Relaxed surfaces of HfPt (Pm-3m)

Miller indices refer to the conventional cell with roughly a = 3.3 Å. A slab's termination, or an adsorbate's site, needn't be the most stable one. Unless it was free, the lattice is the bulk crystal's, which may come from another functional.

A (110) slab (4 Hf and 4 Pt atoms), relaxed in RPBE with the first 4 atoms held:
8
Lattice="3.3564 0 0 0 4.7467 0 0 0 22.1201" pbc="T T F"
Hf 0 0 9.873
Pt 1.678 2.373 9.873
Pt 1.678 0 12.247
Hf 0 2.373 12.247
Hf 0 2.373 7.538
Pt 1.678 0 7.692
Pt 1.678 2.373 14.428
Hf 0 0 14.582

A (110) slab (4 Hf and 4 Pt atoms), relaxed in RPBE with the first 4 atoms held:
8
Lattice="3.3564 0 0 0 4.7467 0 0 0 22.1201" pbc="T T F"
Hf 0 2.373 6.288
Pt 1.678 0 6.442
Hf 0 0 8.623
Pt 1.678 2.373 8.623
Hf 0 2.373 11.01
Pt 1.678 0 11.267
Pt 1.678 2.373 13.221
Hf 0 0 13.466

A (110) slab with O added as an adsorbate (16 Hf, 1 O and 16 Pt atoms), relaxed in RPBE with the first 16 atoms held:
33
Lattice="6.7129 4.7467 0 -6.7129 4.7467 0 0 0 22.1201" pbc="T T F"
Hf -3.356 2.373 6.288
Hf 0 2.373 6.288
Hf 3.356 2.373 6.288
Hf 0 7.12 6.288
Pt -5.035 4.747 6.442
Pt -1.678 4.747 6.442
Pt 1.678 4.747 6.442
Pt 5.035 4.747 6.442
Hf 0 0 8.623
Pt -1.678 2.373 8.623
Pt 1.678 2.373 8.623
Hf -3.356 4.747 8.623
Hf 0 4.747 8.623
Hf 3.356 4.747 8.623
Pt -1.678 7.12 8.623
Pt 1.678 7.12 8.623
Pt 1.678 4.747 10.792
Pt -1.437 4.747 10.985
Pt 4.794 4.747 10.985
Hf 0.004 2.264 11.079
Hf -3.36 2.483 11.079
Hf -3.36 7.011 11.079
Hf 0.004 7.229 11.079
Pt -5.035 4.747 11.593
Pt 1.678 2.621 13.183
Pt 1.678 6.872 13.183
Pt -1.678 2.373 13.281
Pt -1.678 7.12 13.281
Hf -0.051 4.747 13.365
Hf 3.407 4.747 13.365
Hf -6.616 4.747 13.791
Hf -3.453 4.747 13.791
O -5.035 4.747 14.979

A (110) slab with O added as an adsorbate (16 Hf, 1 O and 16 Pt atoms), relaxed in RPBE with the first 16 atoms held:
33
Lattice="6.7129 4.7467 0 -6.7129 4.7467 0 0 0 22.1201" pbc="T T F"
Hf -3.356 2.373 6.288
Hf 0 2.373 6.288
Hf 3.356 2.373 6.288
Hf 0 7.12 6.288
Pt -5.035 4.747 6.442
Pt -1.678 4.747 6.442
Pt 1.678 4.747 6.442
Pt 5.035 4.747 6.442
Hf 0 0 8.623
Pt -1.678 2.373 8.623
Pt 1.678 2.373 8.623
Hf -3.356 4.747 8.623
Hf 0 4.747 8.623
Hf 3.356 4.747 8.623
Pt -1.678 7.12 8.623
Pt 1.678 7.12 8.623
Pt 5.035 5.024 10.796
Pt -5.288 4.665 10.968
Pt 1.932 4.665 10.968
Hf -3.384 2.493 11.089
Hf 0.027 2.493 11.089
Hf -3.336 6.988 11.079
Hf -0.021 6.988 11.079
Pt -1.678 4.72 11.604
Pt -1.678 2.111 13.188
Pt -1.678 7.332 13.187
Pt 1.683 2.316 13.292
Hf 3.318 4.716 13.348
Pt 1.674 7.063 13.292
Hf 0.039 9.463 13.348
Hf -3.261 4.71 13.805
Hf -0.095 4.71 13.805
O -1.678 4.741 14.991

A (110) slab (16 Hf and 16 Pt atoms), relaxed in RPBE with the first 16 atoms held:
32
Lattice="6.7129 4.7467 0 -6.7129 4.7467 0 0 0 22.1201" pbc="T T F"
Hf -3.356 2.373 6.288
Hf 0 2.373 6.288
Hf 3.356 2.373 6.288
Hf 0 7.12 6.288
Pt -5.035 4.747 6.442
Pt -1.678 4.747 6.442
Pt 1.678 4.747 6.442
Pt 5.035 4.747 6.442
Hf 0 0 8.623
Pt -1.678 2.373 8.623
Pt 1.678 2.373 8.623
Hf -3.356 4.747 8.623
Hf 0 4.747 8.623
Hf 3.356 4.747 8.623
Pt -1.678 7.12 8.623
Pt 1.678 7.12 8.623
Hf -0.001 2.012 10.986
Hf -3.358 6.781 10.978
Hf 0.001 6.781 10.978
Hf 3.358 6.758 10.986
Pt -4.992 4.287 11.13
Pt -1.678 4.272 11.125
Pt 1.635 4.287 11.13
Pt 5.035 4.294 11.16
Pt -1.678 1.924 13.172
Pt 1.682 1.929 13.166
Pt -1.678 6.664 13.162
Pt 1.674 6.676 13.166
Hf -3.35 4.334 13.386
Hf -0.007 4.334 13.386
Hf 3.35 4.329 13.374
Hf 0.007 9.076 13.374

A (110) slab with O2H added as an adsorbate (1 H, 16 Hf, 2 O and 16 Pt atoms), relaxed in RPBE with the first 16 atoms held:
35
Lattice="6.7129 4.7467 0 -6.7129 4.7467 0 0 0 22.1201" pbc="T T F"
Hf -3.356 2.373 6.288
Hf 0 2.373 6.288
Hf 3.356 2.373 6.288
Hf 0 7.12 6.288
Pt -5.035 4.747 6.442
Pt -1.678 4.747 6.442
Pt 1.678 4.747 6.442
Pt 5.035 4.747 6.442
Hf 0 0 8.623
Pt -1.678 2.373 8.623
Pt 1.678 2.373 8.623
Hf -3.356 4.747 8.623
Hf 0 4.747 8.623
Hf 3.356 4.747 8.623
Pt -1.678 7.12 8.623
Pt 1.678 7.12 8.623
Pt 4.916 4.742 10.801
Pt 1.618 4.856 10.799
Hf 0.202 2.294 11.099
Hf -3.161 2.467 11.077
Hf -3.166 7.03 11.087
Hf 0.175 7.257 11.099
Pt -4.67 4.744 11.542
Pt -1.456 4.76 11.526
Pt -1.424 2.199 13.222
Pt 1.904 2.612 13.207
Pt 1.894 6.864 13.199
Hf 3.625 4.745 13.317
Pt -1.401 7.338 13.251
Hf 0.185 4.74 13.633
Hf -6.379 4.759 13.734
Hf -3.18 4.693 13.905
O -4.847 4.747 14.984
O -1.336 4.803 15.169
H -1.31 5.638 15.678

A (110) slab with H added as an adsorbate (1 H, 8 Hf and 8 Pt atoms), relaxed in RPBE with the first 8 atoms held:
17
Lattice="3.3564 4.7467 0 -3.3564 4.7467 0 0 0 22.1201" pbc="T T F"
Hf 0 2.373 6.288
Hf 0 7.12 6.288
Pt -1.678 4.747 6.442
Pt 1.678 4.747 6.442
Hf 0 0 8.623
Pt -1.678 2.373 8.623
Pt 1.678 2.373 8.623
Hf 0 4.747 8.623
Pt -1.678 4.747 10.757
Hf 0 2.373 11.089
Hf 0 7.12 11.089
Pt 1.678 4.747 11.491
Pt -1.678 2.635 13.229
Pt -1.678 6.858 13.229
Hf 0.05 4.747 13.597
Hf 3.306 4.747 13.597
H 1.678 4.747 14.817

A (110) slab with H added as an adsorbate (1 H, 8 Hf and 8 Pt atoms), relaxed in RPBE with the first 8 atoms held:
17
Lattice="3.3564 4.7467 0 -3.3564 4.7467 0 0 0 22.1201" pbc="T T F"
Hf 0 2.373 6.288
Hf 0 7.12 6.288
Pt -1.678 4.747 6.442
Pt 1.678 4.747 6.442
Hf 0 0 8.623
Pt -1.678 2.373 8.623
Pt 1.678 2.373 8.623
Hf 0 4.747 8.623
Hf -0.056 2.373 10.993
Hf 0.056 7.12 10.993
Pt 1.678 4.477 11.307
Pt -1.678 5.016 11.307
Pt -1.678 2.373 13.191
Pt 1.678 2.373 13.422
Hf 0 0 13.457
Hf 0 4.747 13.457
H 1.678 2.373 15.046

A (110) slab (8 Hf and 8 Pt atoms), relaxed in RPBE with the first 8 atoms held:
16
Lattice="3.3564 4.7467 0 -3.3564 4.7467 0 0 0 22.1201" pbc="T T F"
Hf 0 2.373 6.288
Hf 0 7.12 6.288
Pt -1.678 4.747 6.442
Pt 1.678 4.747 6.442
Hf 0 0 8.623
Pt -1.678 2.373 8.623
Pt 1.678 2.373 8.623
Hf 0 4.747 8.623
Pt -1.678 4.747 10.777
Hf 0 2.373 11.071
Hf 0 7.12 11.071
Pt 1.678 4.747 11.452
Pt -1.678 2.514 13.271
Pt -1.678 6.98 13.271
Hf -3.326 4.747 13.502
Hf -0.03 4.747 13.502

A (110) slab with OH added as an adsorbate (1 H, 8 Hf, 1 O and 8 Pt atoms), relaxed in RPBE with the first 8 atoms held:
18
Lattice="3.3564 4.7467 0 -3.3564 4.7467 0 0 0 22.1201" pbc="T T F"
Hf 0 2.373 6.288
Hf 0 7.12 6.288
Pt -1.678 4.747 6.442
Pt 1.678 4.747 6.442
Hf 0 0 8.623
Pt -1.678 2.373 8.623
Pt 1.678 2.373 8.623
Hf 0 4.747 8.623
Pt 1.624 4.751 10.742
Hf 0.269 2.234 11.102
Hf 0.262 7.237 11.102
Pt -1.31 4.71 11.524
Pt -1.361 2.035 13.236
Pt -1.365 7.382 13.229
Hf 0.299 4.729 13.627
Hf -2.998 4.727 13.667
O -1.349 4.622 15.082
H -1.336 3.712 15.455

A (110) slab with OH added as an adsorbate (1 H, 8 Hf, 1 O and 8 Pt atoms), relaxed in RPBE with the first 8 atoms held:
18
Lattice="3.3564 4.7467 0 -3.3564 4.7467 0 0 0 22.1201" pbc="T T F"
Hf 0 2.373 6.288
Hf 0 7.12 6.288
Pt -1.678 4.747 6.442
Pt 1.678 4.747 6.442
Hf 0 0 8.623
Pt -1.678 2.373 8.623
Pt 1.678 2.373 8.623
Hf 0 4.747 8.623
Pt -1.645 4.854 10.781
Hf -0.268 2.248 11.098
Hf -0.27 7.359 11.104
Pt 1.248 4.818 11.372
Pt 1.34 2.346 13.238
Pt 1.332 7.274 13.241
Hf -0.421 4.799 13.405
Hf 3.012 4.804 13.817
O 2.808 4.881 15.746
H 2.581 5.496 16.454

A (110) slab (8 Hf and 8 Pt atoms), relaxed in RPBE with the first 8 atoms held:
16
Lattice="3.3564 4.7467 0 -3.3564 4.7467 0 0 0 22.1201" pbc="T T F"
Hf 0 2.373 6.288
Hf 0 7.12 6.288
Pt -1.678 4.747 6.442
Pt 1.678 4.747 6.442
Hf 0 0 8.623
Pt -1.678 2.373 8.623
Pt 1.678 2.373 8.623
Hf 0 4.747 8.623
Pt 1.569 4.708 10.785
Hf 0.253 2.217 11.098
Hf 0.255 7.247 11.097
Pt -1.341 4.736 11.449
Pt -1.314 2.233 13.296
Pt -1.321 7.239 13.296
Hf 0.416 4.741 13.458
Hf -3.015 4.733 13.558

A (110) slab with H added as an adsorbate (1 H, 8 Hf and 8 Pt atoms), relaxed in RPBE with the first 8 atoms held:
17
Lattice="3.3564 4.7467 0 -3.3564 4.7467 0 0 0 22.1201" pbc="T T F"
Hf 0 2.373 6.288
Hf 0 7.12 6.288
Pt -1.678 4.747 6.442
Pt 1.678 4.747 6.442
Hf 0 0 8.623
Pt -1.678 2.373 8.623
Pt 1.678 2.373 8.623
Hf 0 4.747 8.623
Pt -1.624 4.747 10.761
Hf -0.269 2.239 11.104
Hf -0.268 7.251 11.103
Pt 1.305 4.742 11.485
Pt 1.341 2.106 13.245
Pt 1.34 7.381 13.244
Hf -0.311 4.743 13.58
Hf 2.952 4.744 13.619
H 1.31 4.744 14.817

A (110) slab with H added as an adsorbate (1 H, 8 Hf and 8 Pt atoms), relaxed in RPBE with the first 8 atoms held:
17
Lattice="3.3564 4.7467 0 -3.3564 4.7467 0 0 0 22.1201" pbc="T T F"
Hf 0 2.373 6.288
Hf 0 7.12 6.288
Pt -1.678 4.747 6.442
Pt 1.678 4.747 6.442
Hf 0 0 8.623
Pt -1.678 2.373 8.623
Pt 1.678 2.373 8.623
Hf 0 4.747 8.623
Pt -1.733 4.653 10.813
Pt 1.722 4.655 10.807
Hf 0.006 6.978 11.236
Hf -0.01 2.36 11.261
Hf 1.654 4.676 13.449
Hf -1.691 4.809 13.453
Pt -0.087 2.496 13.809
Pt 0.068 6.888 13.836
H 0.011 8.7 14.522

A (110) slab (7 Hf and 7 Pt atoms), relaxed in r2SCAN with the first 6 atoms held:
14
Lattice="3.3148 0 0 0 4.6878 0 0 0 29.0634" pbc="T T F"
Hf 0 0 12.188
Pt 1.657 2.344 12.188
Pt 1.657 0 14.532
Hf 0 2.344 14.532
Hf 0 0 16.876
Pt 1.657 2.344 16.876
Hf 0 0 7.401
Pt 1.657 2.344 7.688
Pt 1.657 0 9.586
Hf 0 2.344 9.86
Hf 0 2.344 19.204
Pt 1.657 0 19.477
Pt 1.657 2.344 21.376
Hf 0 0 21.662

A (211) slab (11 Hf and 11 Pt atoms), relaxed in r2SCAN with the first 6 atoms held:
22
Lattice="4.6878 0 0 0 5.7414 0 0 0 28.5325" pbc="T T F"
Pt 0 0.957 12.913
Hf 0 3.828 12.913
Hf 2.344 1.914 14.266
Pt 2.344 4.784 14.266
Hf 0 0 15.62
Pt 0 2.871 15.62
Hf 0 0.323 7.61
Pt 0 3.103 7.716
Hf 2.344 3.909 8.614
Pt 2.344 0.791 8.823
Hf 0 2.179 10.204
Pt 0 5.167 10.307
Pt 2.344 3.255 11.191
Hf 2.344 0.215 11.558
Hf 2.344 3.613 16.975
Pt 2.344 0.572 17.341
Pt 0 4.402 18.225
Hf 0 1.649 18.329
Pt 2.344 3.036 19.709
Hf 2.344 5.66 19.918
Pt 0 0.725 20.816
Hf 0 3.504 20.922

A (100) slab (10 Hf and 10 Pt atoms), relaxed in r2SCAN with the first 10 atoms held:
20
Lattice="4.6878 0 0 0 4.6878 0 0 0 31.5739" pbc="T T F"
Hf 0 0 12.472
Hf 2.344 2.344 12.472
Pt 2.344 0 14.13
Pt 0 2.344 14.13
Hf 0 0 15.787
Hf 2.344 2.344 15.787
Pt 2.344 0 17.444
Pt 0 2.344 17.444
Hf 0 0 19.102
Hf 2.344 2.344 19.102
Pt 2.344 0 7.696
Hf 0 0 9.043
Hf 2.344 2.344 9.043
Pt 0 2.344 10.322
Pt 2.344 0 11.127
Pt 0 2.344 20.447
Pt 2.344 0 21.252
Hf 0 0 22.531
Hf 2.344 2.344 22.531
Pt 0 2.344 23.878

A (221) slab (28 Hf and 28 Pt atoms), relaxed in r2SCAN with the first 26 atoms held:
56
Lattice="7.4121 0 0 -2.9648 8.8945 0 0 0 30.469" pbc="T T F"
Hf 4.447 3.953 11.92
Hf 2.965 8.4 11.92
Pt -0.741 2.224 12.472
Pt -2.224 6.671 12.472
Hf 1.482 0.494 13.025
Hf 0 4.941 13.025
Pt 2.224 3.212 13.577
Pt 0.741 7.659 13.577
Hf 4.447 1.482 14.13
Hf 2.965 5.93 14.13
Pt 5.188 4.2 14.682
Pt 3.706 8.647 14.682
Hf 0 2.471 15.234
Hf -1.482 6.918 15.234
Pt 2.224 0.741 15.787
Pt 0.741 5.188 15.787
Hf 2.965 3.459 16.339
Hf 1.482 7.906 16.339
Pt 5.188 1.729 16.892
Pt 3.706 6.177 16.892
Hf 0 0 17.444
Hf -1.482 4.447 17.444
Pt 0.741 2.718 17.997
Pt -0.741 7.165 17.997
Hf 2.965 0.988 18.549
Hf 1.482 5.436 18.549
Hf 0.23 0.096 7.792
Pt 1.093 2.642 8.257
Pt -0.55 7.419 8.299
Hf 3.298 1.055 8.494
Hf 1.562 5.519 8.518
Pt 2.503 8.135 9.111
Pt 3.658 3.778 9.262
Hf 6.112 2.409 9.496
Hf 4.701 6.287 9.559
Pt -0.314 4.877 10.327
Pt 0.561 0.284 10.433
Hf 0.074 7.595 10.838
Hf 1.619 2.907 10.855
Pt 4.108 1.331 10.998
Pt 2.429 5.845 11.054
Pt 3.501 3.543 19.415
Pt 1.822 8.058 19.471
Hf 5.855 1.793 19.631
Hf 4.311 6.482 19.614
Pt 0.921 0.21 20.036
Pt -1.168 4.511 20.142
Hf 1.229 3.101 20.91
Hf -0.183 6.98 20.973
Pt 2.272 5.611 21.207
Pt 3.427 1.254 21.357
Hf 4.367 3.87 21.951
Hf 2.631 8.334 21.975
Pt 6.48 1.969 22.17
Pt 4.837 6.747 22.212
Hf 1.252 0.399 22.677
